Relaxed surfaces of BaIr2O6 (R3)

Miller indices refer to the conventional cell with roughly a = 13.4 Å, c = 8.2 Å. A slab's termination, or an adsorbate's site, needn't be the most stable one. Unless it was free, the lattice is the bulk crystal's, which may come from another functional.

A (02-21) slab (6 Ba, 12 Ir and 36 O atoms), relaxed in RPBE with the first 27 atoms held:
54
Lattice="9.5841 0 0 -0.0409 9.5841 0 0 0 25.085" pbc="T T F"
O 0.708 1.225 10.831
Ir 2.643 1.165 10.843
Ir 8.972 2.659 10.839
O 7.487 3.965 10.829
O 4.643 4.162 10.798
O 3.933 7.521 10.846
O 7.445 1.352 10.883
Ir 5.946 2.715 10.911
Ir 2.701 4.191 10.9
O 1.32 7.468 10.899
O 4.619 1.209 11.034
O 0.716 4.142 10.97
O 2.67 2.665 12.207
O 2.71 5.512 12.334
O 2.491 9.421 12.35
Ir 2.69 7.446 12.393
Ba 9.234 9.234 12.692
O 8.931 2.597 12.825
O 6.014 2.736 12.845
O 1.19 7.329 13.727
O 4.142 7.564 13.69
Ba 4.444 0.879 13.877
Ba 0.86 4.486 13.916
O 7.392 0.748 14.209
Ir 7.453 2.733 14.159
O 7.547 4.675 14.188
O 7.505 7.519 14.385
Ba 4.498 4.391 8.196
O 4.24 7.358 8.217
O 1.18 7.544 8.241
O 5.849 2.485 8.949
O 9.049 2.88 9.002
Ba 9.413 5.502 9.187
Ba 5.539 9.51 9.151
O 2.522 5.469 9.295
Ir 2.679 7.529 9.262
O 2.841 9.511 9.298
O 2.713 2.72 9.588
Ir 4.217 7.419 15.583
Ir 1.128 7.532 15.646
O 6.134 2.725 15.654
O 8.793 2.695 15.652
Ir 7.453 5.979 15.707
O 9.439 8.986 15.686
O 5.5 6.043 15.751
O 9.426 6.079 15.797
O 2.725 8.695 15.812
O 5.479 8.894 15.759
Ir 7.454 8.991 15.762
O 2.633 6.272 15.865
O 7.485 7.489 16.991
O 7.468 0.829 17.121
Ir 7.463 2.704 17.053
O 7.452 4.581 17.091

A (02-21) slab (6 Ba, 12 Ir and 36 O atoms), relaxed in RPBE with the first 32 atoms held:
54
Lattice="9.5841 0 0 -0.0409 9.5841 0 0 0 25.085" pbc="T T F"
Ba 4.498 4.391 6.946
O 4.24 7.358 6.967
O 1.18 7.544 6.991
O 5.849 2.485 7.699
O 9.049 2.88 7.752
Ba 9.413 5.502 7.937
Ba 5.539 9.51 7.901
O 2.522 5.469 8.045
Ir 2.679 7.529 8.012
O 2.841 9.511 8.048
O 2.713 2.72 8.338
O 4.643 4.162 9.548
O 0.708 1.225 9.581
Ir 2.643 1.165 9.593
O 7.445 1.352 9.633
Ir 8.972 2.659 9.589
O 7.487 3.965 9.579
Ir 2.701 4.191 9.65
O 1.32 7.468 9.649
O 3.933 7.521 9.596
Ir 5.946 2.715 9.661
O 0.716 4.142 9.72
O 4.619 1.209 9.784
O 2.67 2.665 10.957
O 2.71 5.512 11.084
Ir 2.69 7.446 11.143
O 2.491 9.421 11.1
Ba 9.234 9.234 11.442
O 8.931 2.597 11.575
O 6.014 2.736 11.595
O 4.142 7.564 12.44
O 1.19 7.329 12.477
Ba 4.462 0.901 12.693
Ba 0.914 4.421 12.765
Ir 7.461 2.722 12.905
O 7.388 0.713 13.038
O 7.61 4.661 13.071
O 7.528 7.495 13.272
Ir 4.237 7.402 14.334
O 6.156 2.721 14.422
O 8.8 2.65 14.421
Ir 1.143 7.516 14.404
O 9.457 8.969 14.503
O 5.513 6.026 14.563
Ir 7.478 5.959 14.566
O 9.461 6.058 14.625
O 2.65 6.247 14.589
O 2.742 8.678 14.559
O 5.49 8.878 14.561
Ir 7.47 8.979 14.595
Ir 7.476 2.685 15.835
O 7.496 7.474 15.823
O 7.477 0.816 15.933
O 7.476 4.556 15.924

A (02-21) slab with Cl added as an adsorbate (6 Ba, 1 Cl, 12 Ir and 36 O atoms), relaxed in RPBE with the first 31 atoms held:
55
Lattice="9.5841 0 0 -0.0409 9.5841 0 0 0 25.085" pbc="T T F"
O 7.468 0.829 6.714
O 7.452 4.581 6.744
Ir 7.463 2.704 6.782
O 7.485 7.489 6.844
O 9.426 6.079 8.038
O 2.633 6.272 7.97
O 2.725 8.695 8.023
O 5.5 6.043 8.084
Ir 7.453 5.979 8.128
O 5.479 8.894 8.076
Ir 7.454 8.991 8.073
O 9.439 8.986 8.149
O 6.134 2.725 8.181
O 8.793 2.695 8.183
Ir 1.128 7.532 8.189
Ir 4.217 7.419 8.252
O 7.505 7.519 9.45
O 7.392 0.748 9.626
O 7.547 4.675 9.647
Ir 7.453 2.733 9.676
Ba 0.86 4.486 9.919
Ba 4.444 0.879 9.958
O 1.19 7.329 10.108
O 4.142 7.564 10.145
O 8.931 2.597 11.01
O 6.014 2.736 10.99
Ba 9.234 9.234 11.143
Ir 2.69 7.446 11.442
O 2.71 5.512 11.501
O 2.491 9.421 11.485
O 2.67 2.665 11.628
O 4.633 1.154 12.727
O 0.694 4.208 12.749
Ir 5.933 2.717 12.936
Ir 2.695 4.19 12.933
O 1.378 7.472 12.894
O 0.701 1.17 12.973
Ir 2.649 1.18 12.987
O 7.47 1.368 12.979
Ir 8.991 2.659 13.039
O 7.482 3.955 13.012
O 4.67 4.244 12.982
O 3.83 7.524 13.007
O 2.708 2.719 14.196
O 2.569 5.495 14.538
O 2.804 9.543 14.519
Ir 2.59 7.582 14.568
O 5.782 2.523 14.838
O 9.165 2.825 14.848
Ba 9.433 5.431 14.822
Ba 5.588 9.496 14.802
Ba 4.887 4.878 15.508
O 1.075 7.633 15.508
O 4.075 7.491 15.667
Cl 7.155 6.925 16.214

A (02-21) slab (6 Ba, 12 Ir and 36 O atoms), relaxed in RPBE with the first 31 atoms held:
54
Lattice="9.5841 0 0 -0.0409 9.5841 0 0 0 25.085" pbc="T T F"
O 7.468 0.829 6.714
O 7.452 4.581 6.744
Ir 7.463 2.704 6.782
O 7.485 7.489 6.844
O 9.426 6.079 8.038
O 2.633 6.272 7.97
O 2.725 8.695 8.023
O 5.5 6.043 8.084
Ir 7.453 5.979 8.128
O 5.479 8.894 8.076
Ir 7.454 8.991 8.073
O 9.439 8.986 8.149
O 6.134 2.725 8.181
O 8.793 2.695 8.183
Ir 1.128 7.532 8.189
Ir 4.217 7.419 8.252
O 7.505 7.519 9.45
O 7.392 0.748 9.626
O 7.547 4.675 9.647
Ir 7.453 2.733 9.676
Ba 0.86 4.486 9.919
Ba 4.444 0.879 9.958
O 1.19 7.329 10.108
O 4.142 7.564 10.145
O 8.931 2.597 11.01
O 6.014 2.736 10.99
Ba 9.234 9.234 11.143
Ir 2.69 7.446 11.442
O 2.71 5.512 11.501
O 2.491 9.421 11.485
O 2.67 2.665 11.628
O 4.631 1.176 12.719
O 0.702 4.213 12.689
Ir 5.945 2.739 12.93
Ir 2.7 4.184 12.918
O 1.385 7.475 12.943
O 0.691 1.175 13.028
Ir 2.64 1.178 12.996
O 7.485 1.379 13.008
Ir 8.992 2.677 13.044
O 7.481 3.99 13.008
O 4.674 4.26 13.044
O 3.849 7.514 12.989
O 2.714 2.732 14.224
O 2.506 5.469 14.532
Ba 9.421 5.588 14.517
O 2.852 9.527 14.547
Ir 2.681 7.541 14.588
Ba 5.525 9.536 14.668
O 9.181 2.979 14.845
O 5.802 2.5 14.871
Ba 4.522 4.488 15.619
O 4.26 7.368 15.614
O 1.185 7.564 15.606
